Relaxed crystal structures

BiCuI4 (P4122), relaxed in r2SCAN:
{"group": "P4_122", "cell": {"a": 8.706, "c": 12.224}, "sites": [["Bi", "4a", 0, 0.2902, 0], ["Cu", "4c", 0.2406, 0.2406, 0.375], ["I", "8d", -0.0084, 0.2559, 0.2552], ["I", "8d", 0.4851, 0.2561, 0.2534]]}

LaBi2Cu3O3S3 (Pmmn), relaxed in r2SCAN:
{"group": "Pmmn", "origin": 2, "cell": {"a": 11.671, "b": 3.901, "c": 8.632}, "sites": [["La", "2a", 0.25, 0.25, 0.174], ["Bi", "4f", 0.5884, 0.25, 0.1351], ["Cu", "2b", 0.25, 0.75, 0.5083], ["Cu", "4f", 0.0835, 0.25, 0.5049], ["O", "2b", 0.25, 0.75, 0.0078], ["O", "4f", 0.0799, 0.25, 0.0024], ["S", "2a", 0.25, 0.25, 0.6658], ["S", "4f", 0.5858, 0.25, 0.6589]]}

LaBi2Cu3O3Se3 (Pmmn), relaxed in r2SCAN:
{"group": "Pmmn", "origin": 2, "cell": {"a": 11.868, "b": 3.967, "c": 8.983}, "sites": [["La", "2a", 0.25, 0.25, 0.1629], ["Bi", "4f", 0.5881, 0.25, 0.1279], ["Cu", "2b", 0.25, 0.75, 0.5015], ["Cu", "4f", 0.0881, 0.25, 0.5005], ["O", "2b", 0.25, 0.75, 0.0083], ["O", "4f", 0.0802, 0.25, 0.003], ["Se", "2a", 0.25, 0.25, 0.6739], ["Se", "4f", 0.5821, 0.25, 0.6675]]}

LuBi2Cu3O3Se3 (Pmmn), relaxed in r2SCAN:
{"group": "Pmmn", "origin": 2, "cell": {"a": 11.654, "b": 3.868, "c": 8.92}, "sites": [["Lu", "2a", 0.25, 0.25, 0.1383], ["Bi", "4f", 0.587, 0.25, 0.1329], ["Cu", "2b", 0.25, 0.75, 0.4983], ["Cu", "4f", 0.0819, 0.25, 0.4994], ["O", "2b", 0.25, 0.75, 0.0143], ["O", "4f", 0.0864, 0.25, 0.0079], ["Se", "2a", 0.25, 0.25, 0.6741], ["Se", "4f", 0.5868, 0.25, 0.6792]]}

YBi2Cu3O3Se3 (Pmmn), relaxed in r2SCAN:
{"group": "Pmmn", "origin": 2, "cell": {"a": 11.714, "b": 3.894, "c": 8.919}, "sites": [["Y", "2a", 0.25, 0.25, 0.146], ["Bi", "4f", 0.5879, 0.25, 0.1307], ["Cu", "2b", 0.25, 0.75, 0.4981], ["Cu", "4f", 0.0839, 0.25, 0.4992], ["O", "2b", 0.25, 0.75, 0.0139], ["O", "4f", 0.0848, 0.25, 0.0075], ["Se", "2a", 0.25, 0.25, 0.6741], ["Se", "4f", 0.5852, 0.25, 0.6765]]}
